Relaxed structures: Pa-3 MgSe2(110) on P42/nmc Zn3P2(100)

3 cells of MgSe2(110) on 2 of Zn3P2(100), with [1-11] along [001]; the film is strained by +1.4% and +1.3% in the plane and −0.7% along its normal. The learned potential PET-MAD placed the film on the substrate, for up to three pairs of terminations. DFT then relaxed up to 6 Å on each side of the interface, with the rest of the substrate held and the rest of the film rigid, and the same atoms of each slab alone.

The interface (48 Mg, 96 P, 96 Se and 144 Zn atoms), relaxed in r2SCAN+rVV10:
384
Lattice="0 11.3062 0 -15.9922 0 0 0 0 56" pbc="T T F"
P -12.002 2.56 7.083
P -4.006 2.56 7.083
P -15.989 3.18 7.13
P -7.993 3.18 7.13
P -11.993 8.448 7.199
P -3.997 8.448 7.199
P -7.997 8.482 7.182
P 0 8.482 7.182
Zn -14.004 7.54 7.61
Zn -9.984 7.536 7.61
Zn -6.008 7.54 7.61
Zn -1.988 7.536 7.61
Zn -14.501 1.637 7.918
Zn -9.445 1.628 7.939
Zn -6.505 1.637 7.918
Zn -1.449 1.628 7.939
Zn -13.463 4.128 7.88
Zn -10.521 4.112 7.884
Zn -5.467 4.128 7.88
Zn -2.525 4.112 7.884
Zn -11.997 10.134 8.724
Zn -4.001 10.134 8.724
Zn -15.989 10.111 8.789
Zn -7.993 10.111 8.789
Zn -11.984 1.658 9.3
Zn -3.988 1.658 9.3
Zn -15.982 4.201 9.33
Zn -7.986 4.201 9.33
P -10.005 5.747 9.37
P -2.009 5.747 9.37
P -13.979 5.752 9.376
P -5.983 5.752 9.376
Zn -11.991 7.196 9.437
Zn -7.995 7.161 9.388
Zn -3.994 7.196 9.437
Zn 0.001 7.161 9.388
P -13.98 11.27 9.377
P -10.011 11.266 9.379
P -5.984 11.27 9.377
P -2.014 11.266 9.379
P -11.996 2.827 11.307
P -4 2.827 11.307
P -7.997 2.925 11.299
P -0.001 2.925 11.299
P -15.988 8.497 11.335
P -7.991 8.497 11.335
Zn -14.263 1.329 11.357
Zn -9.718 1.325 11.358
Zn -6.267 1.329 11.357
Zn -1.722 1.325 11.358
Zn -13.692 4.459 11.354
Zn -10.287 4.453 11.352
Zn -5.696 4.459 11.354
Zn -2.291 4.453 11.352
P -11.989 8.492 11.383
P -3.992 8.492 11.383
Zn -13.987 9.634 11.391
Zn -9.99 9.634 11.394
Zn -5.991 9.634 11.391
Zn -1.994 9.634 11.394
Zn -11.994 6.86 13.069
Zn -3.998 6.86 13.069
Zn -7.996 6.96 13.071
Zn 0 6.96 13.071
P -13.963 0 13.3
P -10.026 0 13.3
P -5.967 0 13.3
P -2.03 0 13.3
Zn -11.994 1.656 13.304
Zn -3.998 1.656 13.304
Zn -7.996 3.997 13.356
Zn 0 3.997 13.356
P -14.024 5.653 13.361
P -9.965 5.653 13.361
P -6.028 5.653 13.361
P -1.969 5.653 13.361
Zn -11.994 9.999 13.59
Zn -3.998 9.999 13.59
Zn -7.996 10.1 13.592
Zn 0 10.1 13.592
Zn -14.255 1.206 15.329
Zn -9.734 1.206 15.329
Zn -6.259 1.206 15.329
Zn -1.738 1.206 15.329
P -11.994 2.774 15.329
P -7.996 2.788 15.329
P -3.998 2.774 15.329
P 0 2.788 15.329
Zn -13.733 4.346 15.329
Zn -10.255 4.346 15.329
Zn -5.737 4.346 15.329
Zn -2.259 4.346 15.329
Zn -14.019 7.309 15.329
Zn -9.969 7.309 15.329
Zn -6.023 7.309 15.329
Zn -1.973 7.309 15.329
P -11.994 8.427 15.329
P -3.998 8.427 15.329
P -7.996 8.518 15.329
P 0 8.518 15.329
Zn -11.994 9.999 17.069
Zn -3.998 9.999 17.069
Zn -7.996 10.1 17.067
Zn 0 10.1 17.067
Zn -7.996 3.997 17.302
Zn 0 3.997 17.302
P -14.024 5.653 17.298
P -9.965 5.653 17.298
P -6.028 5.653 17.298
P -1.969 5.653 17.298
P -13.963 0 17.359
P -10.026 0 17.359
P -5.967 0 17.359
P -2.03 0 17.359
Zn -11.994 1.656 17.354
Zn -3.998 1.656 17.354
Zn -11.994 6.86 17.59
Zn -3.998 6.86 17.59
Zn -7.996 6.96 17.588
Zn 0 6.96 17.588
Zn -14.253 1.307 19.328
Zn -9.735 1.307 19.328
Zn -6.257 1.307 19.328
Zn -1.739 1.307 19.328
P -11.994 2.865 19.328
P -7.996 2.879 19.328
P -3.998 2.865 19.328
P 0 2.879 19.328
Zn -13.732 4.447 19.328
Zn -10.257 4.447 19.328
Zn -5.736 4.447 19.328
Zn -2.261 4.447 19.328
P -11.994 8.441 19.328
P -3.998 8.441 19.328
P -7.996 8.532 19.328
P 0 8.532 19.328
Zn -13.967 9.65 19.328
Zn -10.021 9.65 19.328
Zn -5.971 9.65 19.328
Zn -2.025 9.65 19.328
Zn -11.994 6.86 21.065
Zn -3.998 6.86 21.065
Zn -7.996 6.96 21.067
Zn 0 6.96 21.067
P -13.963 0 21.296
P -10.026 0 21.296
P -5.967 0 21.296
P -2.03 0 21.296
Zn -11.994 1.656 21.301
Zn -3.998 1.656 21.301
Zn -7.996 3.997 21.352
Zn 0 3.997 21.352
P -14.024 5.653 21.357
P -9.965 5.653 21.357
P -6.028 5.653 21.357
P -1.969 5.653 21.357
Zn -11.994 9.999 21.586
Zn -3.998 9.999 21.586
Zn -7.996 10.1 21.588
Zn 0 10.1 21.588
Zn -14.255 1.206 23.325
Zn -9.734 1.206 23.325
Zn -6.259 1.206 23.325
Zn -1.738 1.206 23.325
P -11.994 2.774 23.325
P -7.996 2.788 23.325
P -3.998 2.774 23.325
P 0 2.788 23.325
Zn -13.733 4.346 23.325
Zn -10.255 4.346 23.325
Zn -5.737 4.346 23.325
Zn -2.259 4.346 23.325
Zn -14.019 7.309 23.325
Zn -9.969 7.309 23.325
Zn -6.023 7.309 23.325
Zn -1.973 7.309 23.325
P -11.994 8.427 23.325
P -3.998 8.427 23.325
P -7.996 8.518 23.325
P 0 8.518 23.325
P -9.894 5.643 25.22
P -13.973 5.713 25.237
P -1.855 5.683 25.171
Zn -11.908 9.914 25.207
Zn -3.999 9.918 25.204
Zn -8.091 10.003 25.198
Zn -0.041 9.993 25.205
P -13.948 11.176 25.227
Zn -12.133 1.597 25.346
Zn -4.34 1.651 25.328
Zn -15.985 4.007 25.34
P -5.938 5.641 25.294
P -6.005 11.195 25.26
P -10.036 0.072 25.38
Zn -7.967 3.906 25.402
P -2.04 11.262 25.368
Zn -7.922 6.916 25.54
Zn -3.922 6.888 25.56
Zn -15.917 7.053 25.576
Zn -11.909 6.849 25.687
Zn -1.901 1.753 26.81
Zn -14.524 1.044 27.119
Zn -2.565 4.597 27.078
P -11.988 2.958 27.225
P -7.904 8.524 27.181
Zn -6.354 1.076 27.251
Zn -9.875 1.534 27.305
P -4.078 2.826 27.318
Zn -13.778 4.537 27.27
Zn -10.304 4.572 27.291
P -3.764 8.414 27.309
P -15.91 2.855 27.406
P -11.815 8.446 27.421
P -15.881 8.567 27.363
P -7.865 2.838 27.495
Zn -5.899 4.506 27.463
Zn -5.814 9.387 27.566
Zn -13.838 9.565 27.634
Zn -9.837 9.719 27.707
Zn -1.878 9.713 27.792
Zn -0.007 6.643 28.683
Zn -4.019 6.642 28.852
P -1.974 5.553 29.037
Zn -8.014 7.04 29.04
P -13.88 0.115 29.197
Zn -12.942 2.229 29.171
Zn -11.787 6.771 29.184
P -5.715 11.019 29.221
P -9.927 0.284 29.3
P -9.825 5.59 29.257
P -13.901 5.783 29.279
Zn -4.623 1.803 29.387
Zn -1.002 3.498 29.411
P -6.054 5.737 29.486
Zn -11.853 10.326 29.51
Zn -8.177 3.963 29.61
Zn -7.865 10.684 29.82
P -1.805 10.777 30.028
Se -2.358 1.699 30.502
Se -14.044 3.89 30.612
Zn -4.085 10.144 30.683
Zn -15.434 11.133 30.84
Se -8.657 8.681 30.918
Mg -4.874 4.741 31.542
Se -11.798 8.843 31.523
Se -7.938 2.591 31.649
Se -5.569 2.251 31.688
Mg -9.98 10.879 31.937
Se -0.819 5.139 32.152
Se -2.899 6.322 32.169
Se -14.079 9.367 32.166
Mg -12.234 3.885 32.536
Mg -6.98 7.812 32.532
Mg -1.672 0.15 32.641
Mg -15.443 7.243 32.57
Se -15.482 1.408 32.813
Se -10.276 5.382 32.802
Se -4.874 9.243 32.803
Se -11.698 1.333 33.196
Se -6.534 5.417 33.434
Se -1.188 9.002 33.518
Mg -8.671 3.86 34.145
Se -3.194 3.117 34.326
Mg -0.587 3.608 34.323
Mg -11.128 7.246 34.337
Se -8.557 10.632 34.274
Mg -13.941 11.194 34.296
Se -13.784 6.671 34.436
Mg -3.265 7.538 34.438
Mg -5.869 11.215 34.374
Se -3.322 0.75 34.474
Se -13.925 4.299 34.492
Se -8.607 8.259 34.507
Se -10.598 2.164 35.165
Se -5.323 6.08 35.372
Se -15.971 9.754 35.424
Se -6.69 2.26 35.572
Se -1.304 5.98 35.637
Se -11.985 9.707 35.575
Se -14.049 1.403 36.583
Se -0.302 2.209 36.605
Mg -12.5 3.663 36.633
Mg -4.517 3.726 36.569
Se -8.742 5.187 36.582
Mg -15.211 7.458 36.642
Se -3.414 9.035 36.639
Se -5.678 9.77 36.632
Mg -9.881 11.255 36.58
Mg -1.862 11.294 36.649
Se -10.994 5.945 36.672
Mg -7.215 7.488 36.673
Se -7.753 1.442 37.578
Se -2.422 5.21 37.578
Se -13.083 8.979 37.578
Se -3.756 1.442 37.9
Se -14.417 5.21 37.9
Se -9.086 8.979 37.9
Se -11.197 0.649 38.873
Se -11.17 3.033 38.87
Mg -8.518 3.721 38.87
Mg -0.521 3.724 38.867
Se -5.867 4.418 38.873
Se -5.839 6.802 38.87
Mg -11.182 7.492 38.867
Mg -3.187 7.49 38.87
Se -0.536 8.187 38.873
Se -0.508 10.571 38.87
Mg -13.848 11.259 38.87
Mg -5.852 11.261 38.867
Se -2.62 2.238 39.836
Se -13.281 6.007 39.836
Se -7.95 9.776 39.836
Se -14.614 2.236 40.164
Se -9.283 6.005 40.164
Se -3.952 9.773 40.164
Se -6.053 1.456 41.131
Se -8.316 2.225 41.132
Mg -12.518 3.724 41.134
Mg -4.519 3.727 41.133
Se -0.723 5.224 41.131
Se -2.985 5.994 41.132
Mg -15.181 7.496 41.133
Mg -7.188 7.493 41.134
Se -11.384 8.993 41.131
Se -13.647 9.762 41.132
Mg -9.85 11.265 41.133
Mg -1.857 11.262 41.134
Se -15.749 1.442 42.101
Se -10.418 5.21 42.101
Se -5.087 8.979 42.101
Se -11.752 1.442 42.422
Se -6.421 5.21 42.422
Se -1.09 8.979 42.422
Se -3.201 0.649 43.395
Se -3.174 3.033 43.393
Mg -8.517 3.724 43.39
Mg -0.522 3.721 43.393
Se -13.863 4.418 43.395
Se -13.835 6.802 43.393
Mg -11.183 7.49 43.393
Mg -3.186 7.492 43.39
Se -8.532 8.187 43.395
Se -8.505 10.571 43.393
Mg -13.848 11.261 43.39
Mg -5.852 11.259 43.393
Se -10.631 2.22 44.387
Se -5.301 5.989 44.387
Se -15.962 9.757 44.387
Se -6.644 2.225 44.637
Se -1.313 5.994 44.637
Se -11.974 9.762 44.637
Se -0.309 2.19 45.53
Se -10.97 5.959 45.53
Se -5.639 9.728 45.53
Se -14.02 1.522 45.611
Se -8.689 5.291 45.611
Se -3.359 9.06 45.611
Mg -4.622 3.663 45.723
Mg -15.284 7.431 45.723
Mg -9.953 11.2 45.723
Mg -12.462 3.715 45.77
Mg -7.131 7.484 45.77
Mg -1.801 11.253 45.77
Se -7.736 1.314 46.582
Se -2.405 5.082 46.582
Se -13.067 8.851 46.582
Se -3.618 1.468 47.131
Se -14.279 5.237 47.131
Se -8.948 9.006 47.131
Mg -8.542 3.577 47.516
Mg -3.211 7.346 47.516
Mg -13.873 11.115 47.516
Mg -0.525 3.688 47.604
Mg -11.187 7.457 47.604
Mg -5.856 11.226 47.604
Se -11.321 0.603 47.941
Se -5.99 4.372 47.941
Se -0.659 8.141 47.941
Se -11.119 3.003 48.006
Se -5.788 6.772 48.006
Se -0.457 10.541 48.006
Se -2.378 2.445 48.944
Se -13.04 6.214 48.944
Se -7.709 9.982 48.944

The strained slab of Pa-3 MgSe2(110) alone (48 Mg and 96 Se atoms), relaxed in r2SCAN+rVV10:
144
Lattice="0 11.3062 0 -15.9922 0 0 0 0 32" pbc="T T F"
Se -4.011 1.798 6.982
Se -9.513 9.162 7.014
Se -14.366 2.579 7.09
Se -7.956 2.21 7.832
Se -13.478 9.575 7.932
Se -2.853 6.191 7.979
Se -0.595 5.367 8.065
Mg -9.439 0.068 8.361
Mg -1.969 0.509 8.387
Mg -4.215 4.037 8.422
Mg -12.441 3.647 8.497
Mg -7.191 7.897 8.539
Se -5.797 1.667 8.645
Se -10.335 5.09 8.634
Mg -15.257 7.582 8.585
Se -11.271 9.039 8.684
Se -5.024 9.146 8.72
Se -15.588 1.629 8.913
Se -6.476 5.33 9.266
Se -1.215 9.234 9.253
Se -11.617 1.33 9.351
Mg -8.65 3.757 10.138
Mg -3.403 7.623 10.166
Mg -13.826 11.207 10.217
Mg -0.475 3.843 10.32
Mg -11.077 6.881 10.27
Mg -5.761 10.905 10.424
Se -13.723 6.76 10.51
Se -3.215 0.739 10.58
Se -3.06 3.122 10.59
Se -13.893 4.393 10.557
Se -8.631 8.163 10.614
Se -8.413 10.539 10.603
Se -15.959 9.845 11.214
Se -10.554 2.171 11.322
Se -5.337 6.017 11.263
Se -6.665 2.212 11.639
Se -1.359 6.056 11.65
Se -11.982 9.746 11.658
Se -14.042 1.395 12.585
Se -0.278 2.245 12.621
Se -8.712 5.144 12.587
Se -3.367 8.959 12.601
Mg -12.501 3.65 12.697
Mg -4.587 3.744 12.68
Se -10.963 5.915 12.708
Mg -7.182 7.431 12.716
Mg -15.217 7.498 12.67
Se -5.622 9.705 12.739
Mg -9.906 11.258 12.7
Mg -1.806 11.28 12.713
Se -7.752 1.445 13.626
Se -2.421 5.214 13.626
Se -13.082 8.983 13.626
Se -3.755 1.446 13.947
Se -14.416 5.214 13.947
Se -9.085 8.983 13.947
Se -11.196 0.653 14.919
Se -11.169 3.037 14.917
Mg -8.517 3.725 14.917
Mg -0.52 3.728 14.914
Se -5.865 4.422 14.919
Se -5.838 6.806 14.917
Mg -11.181 7.496 14.914
Mg -3.186 7.494 14.917
Se -0.535 8.191 14.919
Se -0.507 10.575 14.917
Mg -13.847 11.263 14.917
Mg -5.851 11.265 14.914
Se -2.619 2.242 15.883
Se -13.28 6.011 15.883
Se -7.949 9.779 15.883
Se -14.613 2.24 16.211
Se -9.282 6.008 16.211
Se -3.951 9.777 16.211
Se -6.052 1.46 17.178
Se -8.315 2.229 17.179
Mg -12.517 3.728 17.181
Mg -4.519 3.731 17.18
Se -0.722 5.228 17.178
Se -2.984 5.997 17.179
Mg -15.18 7.5 17.18
Mg -7.186 7.497 17.181
Se -11.383 8.997 17.178
Se -13.646 9.766 17.179
Mg -9.849 11.268 17.18
Mg -1.856 11.266 17.181
Se -15.748 1.445 18.148
Se -10.417 5.214 18.148
Se -5.086 8.983 18.148
Se -11.751 1.446 18.469
Se -6.42 5.214 18.469
Se -1.089 8.983 18.469
Se -3.2 0.653 19.442
Se -3.173 3.037 19.44
Mg -8.516 3.728 19.437
Mg -0.521 3.725 19.44
Se -13.862 4.422 19.442
Se -13.834 6.806 19.44
Mg -11.182 7.494 19.44
Mg -3.185 7.496 19.437
Se -8.531 8.191 19.442
Se -8.504 10.575 19.44
Mg -13.847 11.265 19.437
Mg -5.851 11.263 19.44
Se -10.63 2.224 20.434
Se -5.3 5.992 20.434
Se -15.961 9.761 20.434
Se -6.643 2.229 20.684
Se -1.312 5.997 20.684
Se -11.973 9.766 20.684
Se -0.308 2.194 21.577
Se -10.969 5.963 21.577
Se -5.638 9.731 21.577
Se -14.019 1.526 21.659
Se -8.688 5.295 21.659
Se -3.358 9.064 21.659
Mg -12.461 3.719 21.817
Mg -4.621 3.666 21.77
Mg -15.283 7.435 21.77
Mg -7.13 7.488 21.817
Mg -9.952 11.204 21.77
Mg -1.8 11.257 21.817
Se -7.735 1.317 22.629
Se -2.404 5.086 22.629
Se -13.066 8.855 22.629
Se -3.617 1.472 23.178
Se -14.278 5.241 23.178
Se -8.947 9.009 23.178
Mg -8.541 3.581 23.563
Mg -3.21 7.35 23.563
Mg -13.872 11.118 23.563
Mg -0.524 3.692 23.651
Mg -11.185 7.461 23.651
Mg -5.855 11.23 23.651
Se -11.32 0.607 23.988
Se -5.989 4.376 23.988
Se -0.658 8.145 23.988
Se -11.118 3.007 24.053
Se -5.787 6.776 24.053
Se -0.456 10.544 24.053
Se -2.377 2.449 24.991
Se -13.039 6.217 24.991
Se -7.708 9.986 24.991

The interface (48 Mg, 96 P, 96 Se and 144 Zn atoms), relaxed in r2SCAN+rVV10:
384
Lattice="0 11.3062 0 -15.9922 0 0 0 0 56" pbc="T T F"
P -14.153 5.68 7.282
P -9.818 5.688 7.288
P -6.158 5.68 7.282
P -1.822 5.688 7.288
Zn -15.988 4.202 7.442
Zn -7.992 4.202 7.442
P -13.816 11.277 7.383
P -10.164 11.275 7.383
P -5.82 11.277 7.383
P -2.168 11.275 7.383
Zn -11.99 1.472 7.668
Zn -3.994 1.472 7.668
Zn -11.989 6.363 7.681
Zn -3.993 6.363 7.681
Zn -11.992 9.873 7.659
Zn -3.996 9.873 7.659
Zn -15.99 10.644 7.71
Zn -7.993 10.644 7.71
Zn -15.979 6.938 7.95
Zn -7.983 6.938 7.95
P -15.988 2.759 9.267
P -7.992 2.759 9.267
Zn -13.759 4.597 9.315
Zn -10.214 4.595 9.315
Zn -5.763 4.597 9.315
Zn -2.218 4.595 9.315
P -11.982 8.226 9.339
P -3.986 8.226 9.339
Zn -14.174 1.324 9.422
Zn -9.803 1.324 9.422
Zn -6.178 1.324 9.422
Zn -1.807 1.324 9.422
P -11.989 2.999 9.376
P -3.993 2.999 9.376
P -15.978 8.713 9.407
P -7.982 8.713 9.407
Zn -13.858 9.66 9.532
Zn -10.106 9.661 9.52
Zn -5.862 9.66 9.532
Zn -2.11 9.661 9.52
Zn -11.99 6.705 11.165
Zn -3.994 6.705 11.165
Zn -15.99 7.058 11.187
Zn -7.994 7.058 11.187
Zn -11.987 1.707 11.332
Zn -3.991 1.707 11.332
Zn -15.983 3.899 11.322
Zn -7.987 3.899 11.322
P -13.923 0.017 11.382
P -10.052 0.014 11.38
P -5.927 0.017 11.382
P -2.056 0.014 11.38
P -14.084 5.642 11.441
P -9.899 5.642 11.441
P -6.088 5.642 11.441
P -1.903 5.642 11.441
Zn -15.984 10.118 11.635
Zn -7.988 10.118 11.635
Zn -11.986 10.014 11.705
Zn -3.99 10.014 11.705
Zn -14.255 1.206 13.386
Zn -9.734 1.206 13.386
Zn -6.259 1.206 13.386
Zn -1.738 1.206 13.386
P -11.994 2.774 13.386
P -7.996 2.788 13.386
P -3.998 2.774 13.386
P 0 2.788 13.386
Zn -13.733 4.346 13.386
Zn -10.255 4.346 13.386
Zn -5.737 4.346 13.386
Zn -2.259 4.346 13.386
Zn -14.019 7.309 13.386
Zn -9.969 7.309 13.386
Zn -6.023 7.309 13.386
Zn -1.973 7.309 13.386
P -11.994 8.427 13.386
P -3.998 8.427 13.386
P -7.996 8.518 13.386
P 0 8.518 13.386
Zn -11.994 9.999 15.125
Zn -3.998 9.999 15.125
Zn -7.996 10.1 15.123
Zn 0 10.1 15.123
P -13.963 0 15.415
P -10.026 0 15.415
P -5.967 0 15.415
P -2.03 0 15.415
Zn -11.994 1.656 15.41
Zn -3.998 1.656 15.41
Zn -7.996 3.997 15.359
Zn 0 3.997 15.359
P -14.024 5.653 15.354
P -9.965 5.653 15.354
P -6.028 5.653 15.354
P -1.969 5.653 15.354
Zn -11.994 6.86 15.646
Zn -3.998 6.86 15.646
Zn -7.996 6.96 15.644
Zn 0 6.96 15.644
Zn -14.253 1.307 17.384
Zn -9.735 1.307 17.384
Zn -6.257 1.307 17.384
Zn -1.739 1.307 17.384
P -11.994 2.865 17.384
P -7.996 2.879 17.384
P -3.998 2.865 17.384
P 0 2.879 17.384
Zn -13.732 4.447 17.384
Zn -10.257 4.447 17.384
Zn -5.736 4.447 17.384
Zn -2.261 4.447 17.384
P -11.994 8.441 17.384
P -3.998 8.441 17.384
P -7.996 8.532 17.384
P 0 8.532 17.384
Zn -13.967 9.65 17.384
Zn -10.021 9.65 17.384
Zn -5.971 9.65 17.384
Zn -2.025 9.65 17.384
Zn -11.994 6.86 19.121
Zn -3.998 6.86 19.121
Zn -7.996 6.96 19.123
Zn 0 6.96 19.123
P -13.963 0 19.352
P -10.026 0 19.352
P -5.967 0 19.352
P -2.03 0 19.352
Zn -11.994 1.656 19.357
Zn -3.998 1.656 19.357
Zn -7.996 3.997 19.409
Zn 0 3.997 19.409
P -14.024 5.653 19.413
P -9.965 5.653 19.413
P -6.028 5.653 19.413
P -1.969 5.653 19.413
Zn -11.994 9.999 19.642
Zn -3.998 9.999 19.642
Zn -7.996 10.1 19.644
Zn 0 10.1 19.644
Zn -14.255 1.206 21.382
Zn -9.734 1.206 21.382
Zn -6.259 1.206 21.382
Zn -1.738 1.206 21.382
P -11.994 2.774 21.382
P -7.996 2.788 21.382
P -3.998 2.774 21.382
P 0 2.788 21.382
Zn -13.733 4.346 21.382
Zn -10.255 4.346 21.382
Zn -5.737 4.346 21.382
Zn -2.259 4.346 21.382
Zn -14.019 7.309 21.382
Zn -9.969 7.309 21.382
Zn -6.023 7.309 21.382
Zn -1.973 7.309 21.382
P -11.994 8.427 21.382
P -3.998 8.427 21.382
P -7.996 8.518 21.382
P 0 8.518 21.382
Zn -11.994 9.999 23.121
Zn -3.998 9.999 23.121
Zn -7.996 10.1 23.119
Zn 0 10.1 23.119
P -13.963 0 23.411
P -10.026 0 23.411
P -5.967 0 23.411
P -2.03 0 23.411
Zn -11.994 1.656 23.407
Zn -3.998 1.656 23.407
Zn -7.996 3.997 23.355
Zn 0 3.997 23.355
P -14.024 5.653 23.35
P -9.965 5.653 23.35
P -6.028 5.653 23.35
P -1.969 5.653 23.35
Zn -11.994 6.86 23.642
Zn -3.998 6.86 23.642
Zn -7.996 6.96 23.64
Zn 0 6.96 23.64
Zn -1.947 9.56 25.219
P -15.971 2.854 25.347
Zn -10.276 4.324 25.32
Zn -2.212 4.336 25.326
Zn -5.637 4.465 25.305
P -3.99 8.547 25.255
P -11.96 8.578 25.268
Zn -14.051 9.614 25.288
Zn -14.256 1.281 25.375
Zn -9.7 1.252 25.385
Zn -6.289 1.334 25.368
P -4.028 2.798 25.423
P -8.068 2.924 25.413
P -7.994 8.521 25.355
Zn -6.001 9.658 25.412
Zn -1.613 1.184 25.469
P -12.068 2.795 25.487
Zn -13.696 4.514 25.457
P -15.986 8.415 25.502
Zn -9.935 9.748 25.498
Zn -12.049 6.846 26.742
Zn -3.696 7.083 27.051
Zn -15.831 4.149 27.245
P -5.961 5.836 27.171
Zn -8.082 7.173 27.24
Zn -7.824 4.297 27.274
P -1.936 5.571 27.264
P -14.094 11.236 27.315
P -6.103 0.059 27.408
Zn -3.759 1.724 27.441
P -10.038 5.786 27.354
Zn -12.088 9.978 27.438
P -10.054 11.286 27.36
Zn -11.759 1.623 27.513
P -13.942 5.835 27.473
Zn -0.064 7.031 27.527
P -1.919 0.149 27.63
Zn -4.02 10.351 27.889
Zn -0.036 9.984 27.991
Zn -8.1 10.435 28.28
Zn -4.973 4.641 28.83
Zn -6.055 1.837 28.859
P -4.12 8.356 28.929
Zn -6.2 7.554 29.023
Zn -14.508 1.346 29.059
Zn -2.012 4.249 29.145
Zn -13.42 4.333 29.12
Zn -10.292 7.538 29.071
Zn -10.449 4.466 29.163
P -15.669 3.303 29.432
P -7.773 3.284 29.408
P -12.237 8.71 29.415
Zn -1.474 1.609 29.509
P -8.257 8.451 29.511
P -11.817 2.635 29.627
P -3.92 2.737 29.636
P -0.287 8.26 29.622
Zn -2.479 8.025 30.387
Zn -14.202 8.41 30.54
Se -11.91 10.773 30.453
Zn -9.613 2.441 30.734
Se -6.721 4.861 30.752
Se -2.016 5.666 31.163
Se -14.278 0.285 31.376
Se -9.844 4.964 31.651
Mg -7.884 7.159 31.826
Se -0.979 1.196 31.896
Mg -13.306 2.837 31.857
Se -6.133 9.261 31.874
Mg -5.123 3.215 32.025
Se -12.18 5.303 31.988
Mg -15.938 6.793 32.315
Se -8.623 1.062 32.481
Se -3.931 8.569 32.479
Mg -10.427 10.602 32.518
Mg -2.656 10.778 32.59
Se -13.925 8.241 32.932
Se -3.163 4.637 32.999
Se -15.208 4.384 33.199
Se -4.733 0.879 33.258
Se -9.894 8.203 33.263
Mg -1.33 2.926 34.083
Se -12.024 2.317 34.162
Mg -9.341 2.962 34.197
Se -6.706 3.771 34.22
Se -6.696 6.157 34.17
Mg -12.156 6.732 34.221
Mg -14.592 10.431 34.17
Mg -6.681 10.515 34.165
Mg -4.068 6.765 34.415
Se -1.412 7.457 34.401
Se -12.059 11.251 34.402
Se -1.17 9.819 34.464
Se -3.461 1.591 35.165
Se -14.18 5.182 35.216
Se -8.768 9.104 35.17
Se -15.461 1.471 35.482
Se -10.143 5.288 35.492
Se -4.788 9.075 35.538
Se -6.901 0.73 36.437
Se -9.146 1.528 36.488
Mg -13.35 2.988 36.486
Mg -5.381 3.023 36.5
Se -1.556 4.466 36.465
Mg -0.002 6.748 36.544
Mg -8.009 6.788 36.48
Se -12.197 8.255 36.487
Se -14.446 9.039 36.527
Mg -2.694 10.563 36.548
Se -3.81 5.234 36.566
Mg -10.669 10.552 36.56
Se -0.58 0.731 37.472
Se -11.241 4.5 37.472
Se -5.911 8.269 37.472
Se -12.575 0.732 37.793
Se -7.244 4.5 37.793
Se -1.914 8.269 37.793
Se -3.997 2.323 38.764
Mg -9.34 3.013 38.761
Mg -1.345 3.011 38.764
Se -14.686 3.708 38.766
Se -14.659 6.092 38.764
Mg -12.006 6.78 38.764
Mg -4.01 6.782 38.761
Se -9.355 7.476 38.766
Se -9.328 9.861 38.764
Mg -6.676 10.549 38.764
Mg -14.671 10.551 38.761
Se -4.024 11.245 38.766
Se -11.439 1.528 39.73
Se -6.108 5.297 39.73
Se -0.778 9.065 39.73
Se -7.441 1.526 40.057
Se -2.11 5.294 40.057
Se -12.771 9.063 40.057
Se -14.873 0.746 41.025
Se -1.143 1.515 41.026
Mg -13.339 3.017 41.026
Mg -5.345 3.014 41.027
Se -9.542 4.514 41.025
Se -11.805 5.283 41.026
Mg -8.008 6.786 41.026
Mg -0.015 6.783 41.027
Se -4.211 8.283 41.025
Se -6.474 9.052 41.026
Mg -10.676 10.552 41.027
Mg -2.677 10.554 41.026
Se -8.576 0.731 41.995
Se -3.245 4.5 41.995
Se -13.907 8.269 41.995
Se -4.579 0.732 42.316
Se -15.24 4.5 42.316
Se -9.91 8.269 42.316
Se -11.993 2.323 43.286
Mg -9.341 3.011 43.287
Mg -1.344 3.013 43.284
Se -6.69 3.708 43.289
Se -6.662 6.092 43.286
Mg -12.006 6.782 43.284
Mg -4.01 6.78 43.287
Se -1.359 7.476 43.289
Se -1.332 9.861 43.286
Mg -14.672 10.549 43.287
Mg -6.675 10.551 43.284
Se -12.02 11.245 43.289
Se -3.458 1.51 44.28
Se -14.12 5.278 44.28
Se -8.789 9.047 44.28
Se -15.463 1.515 44.531
Se -10.132 5.283 44.531
Se -4.801 9.052 44.531
Se -9.128 1.48 45.424
Se -3.797 5.249 45.424
Se -14.459 9.017 45.424
Se -6.847 0.812 45.505
Se -1.516 4.581 45.505
Se -12.178 8.35 45.505
Mg -13.441 2.952 45.616
Mg -8.111 6.721 45.616
Mg -2.78 10.49 45.616
Mg -5.289 3.005 45.663
Mg -15.951 6.774 45.663
Mg -10.62 10.543 45.663
Se -0.563 0.603 46.476
Se -11.224 4.372 46.476
Se -5.894 8.141 46.476
Se -12.437 0.758 47.025
Se -7.106 4.527 47.025
Se -1.776 8.296 47.025
Mg -1.369 2.867 47.409
Mg -12.031 6.636 47.409
Mg -6.7 10.405 47.409
Mg -9.344 2.978 47.498
Mg -4.014 6.747 47.498
Mg -14.675 10.516 47.498
Se -14.809 3.662 47.835
Se -9.478 7.431 47.835
Se -4.148 11.199 47.835
Se -3.946 2.293 47.9
Se -14.607 6.062 47.9
Se -9.277 9.831 47.9
Se -11.198 1.735 48.838
Se -5.867 5.503 48.838
Se -0.536 9.272 48.838
